Relaxed structures from a DFT study of the reaction H2(g) + Cl* → H* + HCl(g) (exchange with a surface group; the two bonds swap partners) at a surface Ge atom on Cl-covered Ge(001)-2×1

They can include metastable forms and reference structures, such as a clean host or a free molecule. Learned potentials proposed many of the starting structures, and made any amorphous part.

A slab (Cl16Ge112H34), relaxed in r2SCAN+rVV10 with the first 64 atoms held:
162
Lattice="16.001 0 0 0 16.001 0 0 0 27.5" pbc="T T F"
H 2 0.829 6
H 6 0.829 6
H 10.001 0.829 6
H 14.001 0.829 6
H 2 3.171 6
H 6 3.171 6
H 10.001 3.171 6
H 14.001 3.171 6
H 2 4.829 6
H 6 4.829 6
H 10.001 4.829 6
H 14.001 4.829 6
H 2 7.171 6
H 6 7.171 6
H 10.001 7.171 6
H 14.001 7.171 6
H 2 8.83 6
H 6 8.83 6
H 10.001 8.83 6
H 14.001 8.83 6
H 2 11.172 6
H 6 11.172 6
H 10.001 11.172 6
H 14.001 11.172 6
H 2 12.83 6
H 6 12.83 6
H 10.001 12.83 6
H 14.001 12.83 6
H 2 15.172 6
H 6 15.172 6
H 10.001 15.172 6
H 14.001 15.172 6
Ge 2 2 7
Ge 6 2 7
Ge 10.001 2 7
Ge 14.001 2 7
Ge 2 6 7
Ge 6 6 7
Ge 10.001 6 7
Ge 14.001 6 7
Ge 2 10.001 7
Ge 6 10.001 7
Ge 10.001 10.001 7
Ge 14.001 10.001 7
Ge 2 14.001 7
Ge 6 14.001 7
Ge 10.001 14.001 7
Ge 14.001 14.001 7
Ge 0 2 8.414
Ge 4 2 8.414
Ge 8.001 2 8.414
Ge 12.001 2 8.414
Ge 0 6 8.414
Ge 4 6 8.414
Ge 8.001 6 8.414
Ge 12.001 6 8.414
Ge 0 10.001 8.414
Ge 4 10.001 8.414
Ge 8.001 10.001 8.414
Ge 12.001 10.001 8.414
Ge 0 14.001 8.414
Ge 4 14.001 8.414
Ge 8.001 14.001 8.414
Ge 12.001 14.001 8.414
Ge 4.028 0 9.823
Ge 7.973 0 9.823
Ge 12.028 0 9.823
Ge 15.974 0 9.823
Ge 4.027 4 9.823
Ge 7.973 4.001 9.823
Ge 12.028 4 9.823
Ge 15.973 4 9.823
Ge 4.028 8 9.823
Ge 7.973 8.001 9.823
Ge 12.028 8 9.823
Ge 15.974 8.001 9.823
Ge 4.027 12.001 9.823
Ge 7.973 12.001 9.823
Ge 12.028 12 9.823
Ge 15.973 12.001 9.823
Ge 2 0 11.16
Ge 10 0 11.16
Ge 1.999 4 11.16
Ge 10 4 11.16
Ge 2 8 11.161
Ge 10.001 8 11.16
Ge 2 12.001 11.161
Ge 10 12.001 11.16
Ge 6 0 11.31
Ge 14.001 0 11.309
Ge 6 4 11.31
Ge 14.001 4 11.31
Ge 6 8.001 11.31
Ge 14.001 8 11.31
Ge 6 12.001 11.31
Ge 14.001 12 11.309
Ge 2 2 12.537
Ge 10 2 12.537
Ge 2 6 12.537
Ge 10 6 12.536
Ge 2.001 10.001 12.537
Ge 10.001 10.001 12.537
Ge 2 14.001 12.537
Ge 10 14.001 12.536
Ge 6 2 12.766
Ge 14 2 12.766
Ge 6 6.001 12.766
Ge 14 6 12.767
Ge 6 10.001 12.767
Ge 14.001 10 12.766
Ge 6 14.001 12.767
Ge 14 14.001 12.766
Ge 0.089 2 14.08
Ge 3.911 2 14.08
Ge 8.089 2.001 14.08
Ge 11.911 2 14.08
Ge 0.089 5.999 14.08
Ge 3.911 6 14.08
Ge 8.09 6.001 14.079
Ge 11.91 6.001 14.08
Ge 0.089 10 14.08
Ge 3.911 10.001 14.081
Ge 8.09 10.001 14.08
Ge 11.912 10.001 14.08
Ge 0.089 14 14.08
Ge 3.911 14.001 14.08
Ge 8.09 14.001 14.08
Ge 11.911 14.001 14.079
Ge 0.739 -0.001 15.335
Ge 3.26 0 15.336
Ge 8.739 0 15.336
Ge 11.261 0 15.336
Ge 0.739 3.999 15.337
Ge 3.261 4 15.336
Ge 8.74 4.001 15.336
Ge 11.261 4.001 15.335
Ge 0.74 7.999 15.335
Ge 3.26 8.001 15.335
Ge 8.739 8 15.336
Ge 11.262 8.001 15.336
Ge 0.739 12 15.336
Ge 3.26 12.001 15.336
Ge 8.74 12.001 15.335
Ge 11.262 12.002 15.336
Cl -0.001 -0.001 17.354
Cl 3.998 0 17.356
Cl 8.003 0.001 17.356
Cl 11.995 0 17.357
Cl 0.004 3.999 17.357
Cl 3.997 4 17.356
Cl 8.003 4.001 17.356
Cl 11.998 4 17.355
Cl 0.001 7.999 17.354
Cl 3.999 8.001 17.354
Cl 7.994 7.996 17.353
Cl 12.007 7.996 17.353
Cl 0.005 11.999 17.358
Cl 3.996 12.001 17.357
Cl 7.993 12.004 17.352
Cl 12.007 12.006 17.353
H 9.639 10.004 19.611
H 10.381 9.992 19.628
